Relaxed structures from a DFT study of gaseous Be(OH); name: hydroxoberyllium

They can include metastable forms and fragments. An ion may have rearranged or come apart. Learned potentials proposed many of the starting structures.

The neutral form of Be(OH) (1 Be, 1 H and 1 O atoms, doublet), relaxed in ωB97X-D3(BJ):
3
pbc="F F F"
Be 0.185 -0.733 0.919
O -0.275 0.03 -0.177
H 0.09 0.703 -0.742

The cation of Be(OH) (1 Be, 1 H and 1 O atoms, charge +1, singlet), relaxed in ωB97X-D3(BJ):
3
pbc="F F F"
Be 0.017 -0.808 0.892
O -0.002 0.084 -0.092
H -0.015 0.725 -0.8

The anion of Be(OH) (1 Be, 1 H and 1 O atoms, charge -1, singlet), relaxed in ωB97X-D3(BJ):
3
pbc="F F F"
Be 0.261 -0.653 0.907
O -0.407 -0.004 -0.238
H 0.145 0.657 -0.67
